Relaxed structures from a DFT study of CCHCHC adsorbed on Ru(0001) precovered with 9.8 O per nm²

They can include metastable forms and reference structures, such as a clean host or a free molecule. Learned potentials proposed many of the starting structures, and made any amorphous part.

A slab (C4H2O10Ru64), relaxed in rev-vdW-DF2 with the first 32 atoms held:
80
Lattice="10.8425 0 0 -5.4212 9.3898 0 0 0 22.5" pbc="T T F"
Ru 0 1.565 6
Ru 2.711 1.565 6
Ru 5.421 1.565 6
Ru 8.132 1.565 6
Ru -1.355 3.912 6
Ru 1.355 3.912 6
Ru 4.066 3.912 6
Ru 6.777 3.912 6
Ru -2.711 6.26 6
Ru 0 6.26 6
Ru 2.711 6.26 6
Ru 5.421 6.26 6
Ru -4.066 8.607 6
Ru -1.355 8.607 6
Ru 1.355 8.607 6
Ru 4.066 8.607 6
Ru 1.355 0.783 8.138
Ru 4.066 0.783 8.138
Ru 6.777 0.783 8.138
Ru 9.487 0.783 8.138
Ru 0 3.13 8.138
Ru 2.711 3.13 8.138
Ru 5.421 3.13 8.138
Ru 8.132 3.13 8.138
Ru -1.355 5.477 8.138
Ru 1.355 5.477 8.138
Ru 4.066 5.477 8.138
Ru 6.777 5.477 8.138
Ru -2.711 7.825 8.138
Ru 0 7.825 8.138
Ru 2.711 7.825 8.138
Ru 5.421 7.825 8.138
Ru 0.003 1.582 10.239
Ru 8.122 1.576 10.241
Ru 1.341 3.927 10.241
Ru 4.062 3.877 10.236
Ru 6.785 3.933 10.245
Ru 2.671 6.26 10.24
Ru 5.455 6.263 10.238
Ru -4.046 8.595 10.244
Ru 1.333 8.598 10.246
Ru 2.696 1.567 10.293
Ru 5.432 1.564 10.29
Ru -1.358 3.908 10.334
Ru -2.732 6.272 10.29
Ru 0.014 6.268 10.287
Ru -1.362 8.581 10.278
Ru 4.06 8.604 10.315
Ru 4.063 5.511 12.308
Ru 1.323 0.753 12.404
Ru 6.801 0.752 12.408
Ru 9.486 0.794 12.393
Ru 4.067 0.899 12.438
Ru 0.013 3.138 12.418
Ru 2.791 3.085 12.448
Ru 5.336 3.082 12.441
Ru 8.12 3.135 12.419
Ru -1.357 5.442 12.444
Ru 2.729 7.823 12.417
Ru 5.399 7.825 12.412
Ru 1.384 5.454 12.542
Ru 6.743 5.458 12.542
Ru -2.72 7.853 12.507
Ru 0.006 7.853 12.505
O -0.013 1.567 13.649
O 8.139 1.565 13.65
O 1.401 3.816 13.691
O 6.73 3.817 13.681
O -2.675 6.219 13.713
O -0.038 6.219 13.712
C 2.849 6.212 13.715
C 5.28 6.214 13.714
O -4.127 8.643 13.702
O 1.413 8.641 13.702
O -1.357 8.746 13.674
O 4.067 2.36 13.834
C 3.373 6.378 15.041
C 4.755 6.379 15.041
H 2.751 6.577 15.918
H 5.377 6.58 15.917

A slab (C4H2O10Ru64), relaxed in rev-vdW-DF2 with the first 32 atoms held:
80
Lattice="10.8425 0 0 -5.4212 9.3898 0 0 0 22.5" pbc="T T F"
Ru 0 1.565 6
Ru 2.711 1.565 6
Ru 5.421 1.565 6
Ru 8.132 1.565 6
Ru -1.355 3.912 6
Ru 1.355 3.912 6
Ru 4.066 3.912 6
Ru 6.777 3.912 6
Ru -2.711 6.26 6
Ru 0 6.26 6
Ru 2.711 6.26 6
Ru 5.421 6.26 6
Ru -4.066 8.607 6
Ru -1.355 8.607 6
Ru 1.355 8.607 6
Ru 4.066 8.607 6
Ru 1.355 0.783 8.138
Ru 4.066 0.783 8.138
Ru 6.777 0.783 8.138
Ru 9.487 0.783 8.138
Ru 0 3.13 8.138
Ru 2.711 3.13 8.138
Ru 5.421 3.13 8.138
Ru 8.132 3.13 8.138
Ru -1.355 5.477 8.138
Ru 1.355 5.477 8.138
Ru 4.066 5.477 8.138
Ru 6.777 5.477 8.138
Ru -2.711 7.825 8.138
Ru 0 7.825 8.138
Ru 2.711 7.825 8.138
Ru 5.421 7.825 8.138
Ru -0.007 6.228 10.225
Ru -0.006 1.567 10.323
Ru 2.704 1.57 10.254
Ru 5.414 1.569 10.297
Ru 8.128 1.574 10.254
Ru -1.376 3.909 10.263
Ru 1.371 3.906 10.261
Ru 4.044 3.914 10.261
Ru 6.795 3.91 10.258
Ru -2.711 6.272 10.32
Ru 2.698 6.274 10.322
Ru 5.415 6.283 10.266
Ru -4.079 8.61 10.257
Ru -1.366 8.612 10.261
Ru 1.363 8.618 10.262
Ru 4.076 8.607 10.258
Ru 1.34 0.791 12.439
Ru 4.094 0.787 12.421
Ru 6.746 0.793 12.421
Ru 9.502 0.786 12.436
Ru 0.002 3.107 12.435
Ru 5.424 3.117 12.42
Ru -1.382 5.489 12.431
Ru 1.381 5.482 12.427
Ru 4.045 5.501 12.434
Ru 6.797 5.494 12.43
Ru 0.001 7.805 12.374
Ru 2.708 3.13 12.465
Ru 8.131 3.131 12.464
Ru -2.687 7.816 12.507
Ru 2.691 7.816 12.505
Ru 5.42 7.835 12.482
O 0.005 6.244 13.644
O 2.718 1.552 13.669
O 8.132 1.552 13.668
O -1.342 3.912 13.667
O 1.346 3.91 13.673
O 4.076 3.918 13.656
O 6.77 3.918 13.663
O 5.425 6.25 13.664
O -4.064 8.63 13.702
C -1.265 8.569 13.724
C 1.27 8.574 13.72
O 4.068 8.629 13.706
C -0.69 8.799 15.015
C 0.698 8.802 15.012
H -1.293 9.029 15.897
H 1.303 9.034 15.893

A slab (C4H2O10Ru64), relaxed in rev-vdW-DF2 with the first 32 atoms held:
80
Lattice="10.8425 0 0 -5.4212 9.3898 0 0 0 22.5" pbc="T T F"
Ru 0 1.565 6
Ru 2.711 1.565 6
Ru 5.421 1.565 6
Ru 8.132 1.565 6
Ru -1.355 3.912 6
Ru 1.355 3.912 6
Ru 4.066 3.912 6
Ru 6.777 3.912 6
Ru -2.711 6.26 6
Ru 0 6.26 6
Ru 2.711 6.26 6
Ru 5.421 6.26 6
Ru -4.066 8.607 6
Ru -1.355 8.607 6
Ru 1.355 8.607 6
Ru 4.066 8.607 6
Ru 1.355 0.783 8.138
Ru 4.066 0.783 8.138
Ru 6.777 0.783 8.138
Ru 9.487 0.783 8.138
Ru 0 3.13 8.138
Ru 2.711 3.13 8.138
Ru 5.421 3.13 8.138
Ru 8.132 3.13 8.138
Ru -1.355 5.477 8.138
Ru 1.355 5.477 8.138
Ru 4.066 5.477 8.138
Ru 6.777 5.477 8.138
Ru -2.711 7.825 8.138
Ru 0 7.825 8.138
Ru 2.711 7.825 8.138
Ru 5.421 7.825 8.138
Ru 2.68 6.264 10.244
Ru 5.446 6.267 10.241
Ru -4.063 8.615 10.242
Ru 1.345 8.614 10.242
Ru 0.012 1.558 10.258
Ru 2.694 1.558 10.266
Ru 5.433 1.556 10.263
Ru 8.114 1.557 10.261
Ru -1.363 3.927 10.326
Ru 1.357 3.925 10.251
Ru 4.058 3.878 10.277
Ru 6.766 3.925 10.252
Ru -2.721 6.253 10.268
Ru 0.007 6.252 10.264
Ru -1.364 8.611 10.331
Ru 4.058 8.61 10.306
Ru 4.066 5.489 12.323
Ru 4.065 0.768 12.411
Ru 9.489 0.785 12.396
Ru 2.717 3.146 12.435
Ru 5.41 3.148 12.433
Ru -0.018 3.155 12.428
Ru 8.146 3.155 12.43
Ru -1.356 5.472 12.419
Ru -2.703 7.84 12.442
Ru -0.013 7.839 12.439
Ru 2.726 7.822 12.42
Ru 5.401 7.826 12.418
Ru 1.351 0.749 12.478
Ru 6.777 0.749 12.479
Ru 1.387 5.454 12.549
Ru 6.743 5.453 12.546
O -0.048 1.564 13.657
O 2.761 1.559 13.66
O 5.37 1.56 13.66
O 8.179 1.561 13.653
O 1.346 3.859 13.724
O 6.784 3.86 13.723
C 2.848 6.215 13.722
C 5.285 6.216 13.72
O -2.658 6.273 13.69
O -0.054 6.275 13.69
O -4.081 8.574 13.704
O 1.368 8.573 13.702
C 3.376 6.379 15.047
C 4.758 6.379 15.046
H 2.757 6.577 15.926
H 5.38 6.573 15.924

A slab (C4H2O10Ru64), relaxed in rev-vdW-DF2 with the first 32 atoms held:
80
Lattice="10.8425 0 0 -5.4212 9.3898 0 0 0 22.5" pbc="T T F"
Ru 0 1.565 6
Ru 2.711 1.565 6
Ru 5.421 1.565 6
Ru 8.132 1.565 6
Ru -1.355 3.912 6
Ru 1.355 3.912 6
Ru 4.066 3.912 6
Ru 6.777 3.912 6
Ru -2.711 6.26 6
Ru 0 6.26 6
Ru 2.711 6.26 6
Ru 5.421 6.26 6
Ru -4.066 8.607 6
Ru -1.355 8.607 6
Ru 1.355 8.607 6
Ru 4.066 8.607 6
Ru 1.355 0.783 8.138
Ru 4.066 0.783 8.138
Ru 6.777 0.783 8.138
Ru 9.487 0.783 8.138
Ru 0 3.13 8.138
Ru 2.711 3.13 8.138
Ru 5.421 3.13 8.138
Ru 8.132 3.13 8.138
Ru -1.355 5.477 8.138
Ru 1.355 5.477 8.138
Ru 4.066 5.477 8.138
Ru 6.777 5.477 8.138
Ru -2.711 7.825 8.138
Ru 0 7.825 8.138
Ru 2.711 7.825 8.138
Ru 5.421 7.825 8.138
Ru 6.756 3.911 10.238
Ru -4.065 8.599 10.248
Ru -0.013 1.573 10.251
Ru 2.709 1.569 10.309
Ru 5.413 1.586 10.257
Ru 8.131 1.564 10.308
Ru -1.347 3.905 10.279
Ru 1.335 3.912 10.252
Ru 4.081 3.901 10.254
Ru -2.721 6.271 10.279
Ru -0.001 6.266 10.31
Ru 2.703 6.282 10.258
Ru 5.417 6.268 10.306
Ru -1.372 8.603 10.252
Ru 1.371 8.598 10.258
Ru 4.044 8.603 10.263
Ru 1.378 0.792 12.416
Ru 4.046 0.795 12.423
Ru 6.798 0.788 12.431
Ru 9.475 0.799 12.433
Ru 2.716 3.107 12.421
Ru 8.101 3.107 12.442
Ru 1.361 5.484 12.417
Ru 4.081 5.487 12.429
Ru 6.735 5.463 12.445
Ru 0.013 7.827 12.415
Ru 5.432 7.81 12.43
Ru 0.004 3.103 12.464
Ru 5.415 3.131 12.47
Ru -1.286 5.517 12.504
Ru -2.736 7.844 12.465
Ru 2.704 7.823 12.469
O 0.022 1.534 13.681
O 5.424 1.548 13.662
C -1.409 3.835 13.671
O 1.373 3.911 13.665
O 4.052 3.92 13.669
O 6.757 3.899 13.704
C -2.802 6.249 13.669
O 2.716 6.252 13.672
O -4.08 8.638 13.689
O -1.344 8.617 13.665
O 1.351 8.613 13.677
O 4.075 8.61 13.656
C -1.2 4.75 14.735
C -1.906 5.973 14.734
H -0.336 4.63 15.4
H -1.58 6.781 15.399

A slab (C4H2O10Ru64), relaxed in rev-vdW-DF2 with the first 32 atoms held:
80
Lattice="10.8425 0 0 -5.4212 9.3898 0 0 0 22.5" pbc="T T F"
Ru 0 1.565 6
Ru 2.711 1.565 6
Ru 5.421 1.565 6
Ru 8.132 1.565 6
Ru -1.355 3.912 6
Ru 1.355 3.912 6
Ru 4.066 3.912 6
Ru 6.777 3.912 6
Ru -2.711 6.26 6
Ru 0 6.26 6
Ru 2.711 6.26 6
Ru 5.421 6.26 6
Ru -4.066 8.607 6
Ru -1.355 8.607 6
Ru 1.355 8.607 6
Ru 4.066 8.607 6
Ru 1.355 0.783 8.138
Ru 4.066 0.783 8.138
Ru 6.777 0.783 8.138
Ru 9.487 0.783 8.138
Ru 0 3.13 8.138
Ru 2.711 3.13 8.138
Ru 5.421 3.13 8.138
Ru 8.132 3.13 8.138
Ru -1.355 5.477 8.138
Ru 1.355 5.477 8.138
Ru 4.066 5.477 8.138
Ru 6.777 5.477 8.138
Ru -2.711 7.825 8.138
Ru 0 7.825 8.138
Ru 2.711 7.825 8.138
Ru 5.421 7.825 8.138
Ru 4.064 3.884 10.243
Ru 6.792 3.919 10.235
Ru 2.676 6.263 10.244
Ru 5.445 6.266 10.223
Ru -4.049 8.598 10.226
Ru -1.357 8.588 10.248
Ru 1.328 8.596 10.245
Ru -0.001 1.589 10.255
Ru 2.7 1.564 10.291
Ru 5.426 1.563 10.283
Ru 8.122 1.589 10.258
Ru -1.362 3.897 10.284
Ru 1.331 3.926 10.267
Ru -2.728 6.272 10.336
Ru 0.009 6.274 10.277
Ru 4.066 8.6 10.314
Ru 4.069 5.519 12.32
Ru 1.319 0.765 12.404
Ru 6.801 0.761 12.4
Ru 9.486 0.765 12.416
Ru 4.062 0.89 12.439
Ru 2.798 3.085 12.442
Ru 5.338 3.085 12.44
Ru -1.373 5.503 12.441
Ru -2.717 7.837 12.431
Ru 2.732 7.825 12.413
Ru 5.426 7.816 12.396
Ru 0.026 3.117 12.496
Ru 8.095 3.147 12.484
Ru 6.739 5.473 12.484
Ru -0.02 7.848 12.491
Ru 1.398 5.475 12.566
O 0.004 1.499 13.686
O 8.114 1.523 13.662
O 1.46 3.825 13.704
O 6.687 3.885 13.691
O -1.383 3.963 13.674
C 2.868 6.231 13.731
C 5.332 6.231 13.715
O -0.069 6.282 13.717
O -4.078 8.607 13.672
O 1.389 8.64 13.676
O -1.399 8.702 13.661
O 4.071 2.355 13.831
C 3.411 6.399 15.048
C 4.793 6.405 15.035
H 2.8 6.598 15.932
H 5.413 6.615 15.911
